Relaxed structures from a DFT study of a Si vacancy near the interface of SiO2 on the polar faces of 4H-SiC

They can include metastable forms and reference structures, such as a clean host or a free molecule. Learned potentials proposed many of the starting structures, and made any amorphous part.

A periodic cell (C182H16O126Si239, charge -4), relaxed in HSE06:
563
Lattice="10.6704 11.089 0 -11.524 11.089 0 -0.8096 0.6209 25.9901" pbc="T T T"
C 4.064 4.63 0.511
C 3.631 15.726 0.519
C -7.932 7.627 0.646
C 3.168 7.625 0.637
C 0.978 5.293 0.68
C -4.942 6.864 0.721
C 6.15 6.862 0.717
C -2.823 9.03 0.719
C 8.27 9.031 0.72
C 5.303 9.823 0.749
C -6.586 12.724 0.662
C 4.509 12.727 0.663
C -4.483 14.976 0.738
C 0.542 16.391 0.746
C 1.89 2.381 0.781
C -1.081 3.054 0.8
C -1.907 6.067 0.822
C 0.186 8.285 0.824
C -5.792 9.818 0.802
C -8.78 10.563 0.779
C 2.319 10.558 0.776
C -0.672 11.202 0.786
C 10.423 11.203 0.788
C -3.559 12.13 0.753
C 7.535 12.136 0.751
C 1.463 13.47 0.782
C -1.505 14.141 0.809
C 6.606 14.982 0.8
C -2.345 17.16 0.827
C -0.247 19.38 0.826
Si 2.745 5.848 1.216
Si 2.32 16.942 1.192
Si -4.061 10.328 1.298
Si 7.015 10.32 1.297
Si -7.893 14.011 1.26
Si 3.203 13.982 1.254
Si 5.311 16.218 1.313
Si 0.622 3.598 1.411
Si -2.353 4.32 1.411
Si -3.235 7.318 1.37
Si -6.222 8.09 1.352
Si 4.872 8.084 1.408
Si 1.911 8.799 1.371
Si -1.104 9.492 1.398
Si 4.044 11.027 1.385
Si -7.06 11.056 1.381
Si 1.04 11.743 1.403
Si -10.065 11.763 1.404
Si -4.921 13.284 1.371
Si 6.172 13.263 1.373
Si 0.18 14.665 1.409
Si -2.808 15.412 1.415
Si -5.787 16.216 1.367
Si -3.697 18.405 1.378
Si 1.461 19.914 1.364
Si -1.555 20.589 1.4
Si -0.195 6.567 1.458
Si -1.892 12.455 1.522
Si 9.202 12.459 1.518
Si -0.664 17.674 1.459
C 2.556 5.789 3.012
C 2.322 16.938 3.139
C -3.237 7.32 3.249
C -6.227 8.074 3.232
C 4.909 8.215 3.185
C 1.908 8.805 3.243
C -4.062 10.297 3.21
C 7.054 10.329 3.204
C -7.901 13.988 3.17
C 3.193 14.002 3.176
C -5.689 16.094 3.151
C 5.297 16.203 3.21
C -3.653 18.408 3.246
C 1.476 19.897 3.247
C 0.603 3.584 3.283
C -2.365 4.355 3.28
C -0.256 6.585 3.31
C -1.1 9.522 3.275
C -7.064 11.035 3.256
C 4.019 11.066 3.256
C -10.055 11.755 3.278
C 1.041 11.757 3.277
C 9.176 12.476 3.349
C -4.926 13.207 3.25
C 6.166 13.244 3.254
C 0.205 14.697 3.282
C -2.761 15.446 3.281
C -0.648 17.662 3.307
C -1.524 20.61 3.276
C -1.92 12.476 3.352
Si 2.359 4.189 3.786
Si 1.55 7.029 3.816
Si 6.526 8.549 3.822
Si -4.509 8.569 3.843
Si -6.202 14.538 3.825
Si 4.884 14.473 3.849
Si 1.917 15.218 3.828
Si -4.156 16.672 3.838
Si 4.018 17.433 3.83
Si 0.206 1.901 3.927
Si -0.638 4.848 3.891
Si -3.656 5.593 3.859
Si -1.521 7.8 3.894
Si -7.496 9.316 3.871
Si 3.649 9.262 3.851
Si 0.636 10.008 3.882
Si -2.368 10.749 3.906
Si 8.716 10.753 3.901
Si -5.348 11.518 3.865
Si 5.738 11.502 3.858
Si -8.335 12.294 3.857
Si 2.761 12.271 3.859
Si -0.215 12.981 3.928
Si -3.237 13.733 3.889
Si 7.873 13.719 3.895
Si -1.082 15.928 3.897
Si 1.062 18.165 3.858
Si -1.97 18.888 3.891
Si 0.184 21.121 3.887
C 2.343 4.133 5.725
C 1.495 7.069 5.739
C -4.51 8.565 5.745
C 6.589 8.569 5.74
C -6.208 14.47 5.746
C 1.918 15.218 5.742
C 4.026 17.434 5.736
C 0.2 1.898 5.806
C -0.655 4.85 5.778
C -3.656 5.596 5.754
C -1.517 7.809 5.781
C -7.492 9.306 5.768
C 3.608 9.309 5.764
C 0.621 10.029 5.781
C -2.374 10.755 5.789
C 8.723 10.757 5.788
C -5.354 11.504 5.763
C 5.742 11.506 5.76
C -8.34 12.265 5.765
C 2.756 12.267 5.768
C -0.226 12.987 5.805
C -3.228 13.722 5.778
C 7.869 13.721 5.78
C 4.886 14.471 5.752
C -1.079 15.938 5.781
C -4.082 16.683 5.75
C 1.066 18.164 5.756
C -1.942 18.897 5.778
C 0.193 21.12 5.784
C 4.456 6.349 5.901
Si 2.818 5.863 6.347
Si 4.871 8.016 6.334
Si -5.835 16.241 6.327
Si -3.683 18.411 6.341
Si 0.661 3.64 6.365
Si -2.361 4.361 6.368
Si -0.194 6.58 6.354
Si -3.229 7.329 6.36
Si -6.214 8.071 6.368
Si 1.924 8.781 6.364
Si -1.081 9.53 6.393
Si -4.084 10.282 6.392
Si 7.007 10.26 6.385
Si -7.062 11.037 6.383
Si 4.036 11.008 6.378
Si -10.039 11.765 6.396
Si 1.057 11.751 6.397
Si -1.951 12.49 6.38
Si 9.155 12.482 6.381
Si -4.951 13.244 6.365
Si 6.159 13.218 6.371
Si -7.906 14.008 6.359
Si 3.185 13.978 6.384
Si 0.21 14.719 6.377
Si -2.815 15.462 6.361
Si 5.304 16.199 6.358
Si 2.333 16.935 6.38
Si -0.652 17.669 6.364
Si 1.477 19.891 6.386
Si -1.521 20.618 6.392
C -0.214 6.582 8.247
C -3.237 7.334 8.242
C 5.299 16.203 8.247
C -0.639 17.672 8.249
C -3.664 18.423 8.237
C 0.643 3.63 8.26
C -2.367 4.359 8.255
C 2.737 5.837 8.303
C -6.212 8.066 8.269
C 4.893 8.091 8.289
C -9.191 8.8 8.284
C 1.909 8.796 8.277
C -1.084 9.536 8.287
C -4.082 10.279 8.291
C 7.014 10.286 8.292
C -7.063 11.024 8.29
C 4.036 11.027 8.292
C -10.044 11.762 8.296
C 1.054 11.759 8.296
C -1.946 12.48 8.26
C 9.15 12.482 8.261
C -4.94 13.214 8.264
C 6.154 13.218 8.263
C -7.91 13.979 8.282
C 3.188 13.978 8.29
C 0.221 14.717 8.262
C -2.789 15.444 8.257
C -5.779 16.186 8.266
C 2.332 16.933 8.284
C -1.514 20.626 8.286
Si -1.05 3.107 8.839
Si -1.928 6.117 8.816
Si -1.486 14.198 8.84
Si 6.567 14.946 8.828
Si -4.535 14.95 8.835
Si -2.371 17.206 8.813
Si 1.058 5.348 8.907
Si -4.932 6.834 8.882
Si -7.91 7.569 8.91
Si 3.2 7.558 8.895
Si 0.207 8.297 8.888
Si -2.797 9.047 8.895
Si -5.789 9.789 8.914
Si 5.308 9.782 8.92
Si -8.765 10.529 8.908
Si 2.337 10.515 8.903
Si -11.761 11.268 8.899
Si -0.662 11.266 8.899
Si -3.652 12.011 8.906
Si 7.448 12.004 8.906
Si 4.456 12.737 8.931
Si -6.642 12.752 8.925
Si -9.609 13.5 8.911
Si 1.484 13.488 8.916
Si -7.486 15.712 8.896
Si 3.607 15.698 8.911
Si 0.623 16.437 8.902
Si -5.373 17.919 8.868
Si -0.233 19.392 8.893
Si -3.235 20.132 8.891
C -1.044 3.093 10.708
C -1.936 6.122 10.671
C -1.468 14.181 10.709
C -4.534 14.928 10.696
C 6.556 14.938 10.685
C -2.361 17.21 10.671
C 1.044 5.34 10.83
C -4.933 6.831 10.785
C -7.905 7.569 10.821
C 3.193 7.568 10.823
C 0.195 8.294 10.79
C -2.801 9.045 10.797
C -5.788 9.785 10.825
C 5.311 9.794 10.838
C -8.769 10.526 10.804
C 2.329 10.524 10.804
C -11.765 11.275 10.799
C -0.666 11.273 10.799
C -3.644 12.01 10.826
C 7.452 12.014 10.827
C -9.616 13.5 10.83
C 1.483 13.498 10.83
C -7.485 15.697 10.826
C 3.611 15.7 10.824
C 0.625 16.432 10.819
C -5.357 17.919 10.786
C -0.233 19.385 10.79
C -3.229 20.136 10.797
C -6.643 12.74 10.869
C 4.453 12.742 10.87
Si -2.363 4.355 11.081
Si -2.792 15.442 11.083
Si -1.51 1.427 11.442
Si 0.603 3.623 11.448
Si -5.326 5.093 11.379
Si 2.764 5.843 11.438
Si -0.257 6.561 11.388
Si -3.214 7.299 11.377
Si 4.901 8.061 11.448
Si -9.202 8.802 11.409
Si 1.901 8.796 11.407
Si -1.081 9.54 11.385
Si -4.076 10.281 11.43
Si 7.019 10.282 11.433
Si -10.052 11.769 11.398
Si 1.048 11.762 11.398
Si -1.936 12.514 11.442
Si -4.917 13.253 11.443
Si 6.179 13.254 11.44
Si 0.177 14.709 11.446
Si -5.753 16.181 11.373
Si 2.336 16.933 11.444
Si -0.688 17.65 11.385
Si -3.646 18.388 11.374
Si -1.514 20.632 11.384
Si -6.197 8.062 11.454
Si -7.075 11.003 11.47
Si 4.023 10.999 11.473
Si -7.922 13.995 11.488
Si 3.175 13.99 11.491
C -2.358 4.338 12.808
C -2.78 15.428 12.81
C -5.28 5.082 13.265
C -0.287 6.532 13.297
C -3.197 7.269 13.279
C -9.219 8.796 13.289
C 1.878 8.796 13.29
C -1.082 9.557 13.261
C -4.078 10.279 13.325
C 7.022 10.281 13.329
C -10.048 11.767 13.263
C 1.049 11.767 13.263
C -5.705 16.169 13.266
C -0.711 17.62 13.293
C -3.622 18.358 13.279
C -1.508 20.647 13.261
C -1.515 1.452 13.429
C 0.563 3.625 13.412
C 2.784 5.858 13.356
C -6.18 8.055 13.403
C 4.919 8.056 13.405
C -7.078 10.981 13.403
C 4.018 10.982 13.406
C -1.941 12.541 13.428
C -4.902 13.265 13.384
C 6.194 13.268 13.38
C 0.137 14.715 13.408
C 2.357 16.948 13.354
C -7.942 14.01 13.463
C 3.155 14.011 13.462
Si -0.903 4.793 13.834
Si -3.458 5.436 13.781
Si -1.501 7.813 13.837
Si -1.33 15.882 13.837
Si -3.886 16.525 13.78
Si -1.929 18.902 13.835
Si -2.741 2.881 13.863
Si -6.544 6.298 13.911
Si 4.555 6.298 13.91
Si 1.422 7.071 13.885
Si -4.434 8.526 13.949
Si -10.481 10.046 13.874
Si 0.618 10.044 13.874
Si -2.368 10.775 13.919
Si 8.729 10.775 13.922
Si -3.168 13.971 13.864
Si 0.993 18.161 13.884
Si 0.223 1.874 13.985
Si 2.247 4.198 14.033
Si 6.663 8.525 13.95
Si -7.543 9.217 14.024
Si 3.556 9.214 14.024
Si -5.354 11.52 13.959
Si 5.743 11.518 13.957
Si -8.364 12.238 13.955
Si 2.733 12.236 13.956
Si -0.204 12.961 13.984
Si -6.176 14.505 13.952
Si 4.921 14.503 13.951
Si 1.819 15.285 14.032
C -2.379 4.407 15.124
C -2.803 15.496 15.126
H 1.262 7.143 15.334
H 0.837 18.231 15.333
O -6.311 6.163 15.545
O 4.79 6.162 15.546
O -1.562 7.942 15.471
O -10.428 10.209 15.524
O 0.666 10.212 15.524
O -1.981 19.03 15.469
O -4.11 8.56 15.585
O 6.993 8.56 15.587
O -7.773 8.942 15.649
O 3.323 8.945 15.65
O -2.365 10.511 15.555
O 8.739 10.511 15.557
O -5.458 11.528 15.581
O 5.639 11.536 15.579
O -8.574 12.113 15.589
O 2.52 12.12 15.591
O -6.013 14.716 15.589
O 5.08 14.719 15.587
O 0.424 1.653 15.652
O 1.994 4.484 15.657
O -0.006 12.744 15.651
O 1.566 15.575 15.655
Si -2.614 9.001 16.113
Si -3.035 20.088 16.113
H -2.397 4.448 16.209
Si -9.998 11.628 16.209
Si 1.096 11.63 16.209
H -2.821 15.536 16.211
Si -6.341 16.004 16.507
Si 4.753 16.005 16.507
H -0.708 1.764 17.062
Si 2.401 5.137 17.087
O 2.444 6.752 17.09
Si -8.027 8.249 17.103
Si 3.072 8.25 17.103
Si -5.316 11.842 17.14
Si 5.785 11.847 17.138
H -1.142 12.847 17.069
Si 1.97 16.227 17.085
O 2.012 17.842 17.09
O -4.086 12.866 17.335
O 7.014 12.872 17.327
O -7.643 15.664 17.402
O 3.449 15.667 17.401
O -4.834 5.279 17.646
O -5.258 16.366 17.648
O -2.356 8.942 17.683
O -6.65 12.558 17.732
O 4.451 12.564 17.731
O -2.774 20.028 17.683
O -6.573 8.191 17.794
O 4.527 8.196 17.793
O -9.879 11.486 17.813
O 1.217 11.488 17.813
O -1.085 1.557 17.927
O -5.048 10.414 17.87
O 6.055 10.419 17.866
O -1.516 12.64 17.935
O -9.021 9.094 18.063
O 2.075 9.095 18.061
O 1.509 4.598 18.323
O 1.077 15.687 18.321
Si -2.923 13.242 18.389
Si 8.178 13.248 18.381
O -2.392 3.782 18.511
O -2.817 14.864 18.519
Si -5.533 9.074 18.641
Si 5.567 9.079 18.639
O -2.162 6.481 18.712
O -2.59 17.565 18.708
Si -2.717 7.991 18.931
Si -9.624 10.319 18.935
Si 1.472 10.318 18.934
Si -3.141 19.076 18.928
O -4.328 8.077 19.039
O -4.751 19.172 19.038
Si -6.984 13.309 19.133
Si 4.113 13.31 19.131
Si -5.23 5.04 19.238
Si -5.658 16.125 19.239
O -8.541 13.703 19.272
O 2.554 13.704 19.266
O -6.048 14.572 19.405
O 5.041 14.579 19.407
Si -2.411 5.073 19.49
Si -2.84 16.16 19.49
Si 1.452 14.812 19.648
Si 1.88 3.725 19.654
H -6.277 5.94 19.71
O 0.065 10.016 19.655
H -6.706 17.023 19.711
O -0.359 21.104 19.659
O -3.345 12.538 19.781
O 7.757 12.542 19.771
O -6.249 9.552 19.991
O 4.852 9.562 19.987
O -3.891 5.23 20.126
O -4.318 16.318 20.127
O 0.521 3.017 20.17
O -8.589 10.663 20.153
O 2.507 10.665 20.151
O 0.094 14.109 20.176
O -2.059 8.602 20.253
O -6.569 12.249 20.266
O 4.523 12.254 20.266
O -2.474 19.678 20.252
O -1.323 4.847 20.648
O -1.747 15.943 20.648
Si -7.042 10.77 20.674
Si 4.053 10.772 20.675
Si -1.003 9.68 20.825
Si -1.434 20.769 20.822
O 2.429 4.663 20.876
O 2.007 15.754 20.868
Si -0.512 3.596 21.293
O -1.846 10.974 21.306
O 9.241 10.968 21.3
Si -2.85 12.246 21.288
Si 8.245 12.249 21.28
Si -0.942 14.69 21.294
O -1.549 2.451 21.719
O -1.981 13.548 21.722
O 1.031 6.676 21.776
O 0.623 17.78 21.763
O -0.241 8.993 22.065
O -0.668 20.085 22.068
Si 1.661 5.241 22.202
O -6.575 10.692 22.216
O 4.522 10.697 22.215
O -4.179 12.024 22.198
O 6.911 12.037 22.181
Si 1.235 16.336 22.183
O 0.421 4.196 22.482
O -0.002 15.299 22.479
Si 0.185 7.618 22.793
Si -0.231 18.711 22.781
Si -5.473 11.537 23.083
Si 5.627 11.541 23.076
O -1.164 6.797 23.212
O -1.546 17.864 23.229
O 2.543 5.482 23.517
O 2.116 16.587 23.507
O -6.3 12.667 23.84
O 4.794 12.68 23.823
O 0.732 19.002 24.046
O -2.309 4.449 24.102
O 1.143 7.91 24.053
O -2.675 15.541 24.128
O -7.403 14.791 24.224
O 3.674 14.788 24.238
O -1.365 2.026 24.335
O -6.03 6.002 24.324
O -7.166 8.192 24.292
O 3.926 8.189 24.276
O -4.434 8.258 24.301
O -8.738 10.116 24.35
O 2.353 10.105 24.328
O -4.929 10.65 24.294
O 6.193 10.671 24.281
O -1.76 13.123 24.334
O -6.457 17.096 24.308
O -4.865 19.35 24.301
O -2.391 10.388 24.357
O -11.1 11.271 24.355
O -0.001 11.262 24.352
O -8.883 12.665 24.378
O 2.211 12.658 24.382
O -2.808 21.462 24.365
Si -1.55 5.867 24.483
Si -1.937 16.962 24.514
Si 3.252 16.262 24.634
Si -7.834 16.264 24.654
Si -8.659 8.569 24.796
Si 2.44 8.558 24.809
Si -7.44 13.308 24.781
Si 3.654 13.291 24.779
Si -5.783 7.52 24.852
Si 5.301 7.518 24.866
Si -3.78 9.678 24.865
Si 7.31 9.671 24.868
Si -9.601 11.334 24.935
Si 1.501 11.312 24.934
Si -1.461 11.634 24.923
Si 9.625 11.632 24.925
Si -2.314 3.126 25.078
Si -2.719 14.206 25.088
O -0.151 5.629 25.267
O -0.521 16.767 25.319
O -2.588 6.744 25.37
O -4.049 13.197 25.361
O 7.002 13.246 25.36
O -2.974 17.852 25.377
H -5.218 15.548 25.638
H 0.992 3.018 25.678
H -0.639 8.857 25.72
H -6.63 10.452 25.7
H 4.47 10.512 25.65
H 0.572 14.095 25.679
H 5.828 15.587 25.696
H -1.081 19.957 25.722
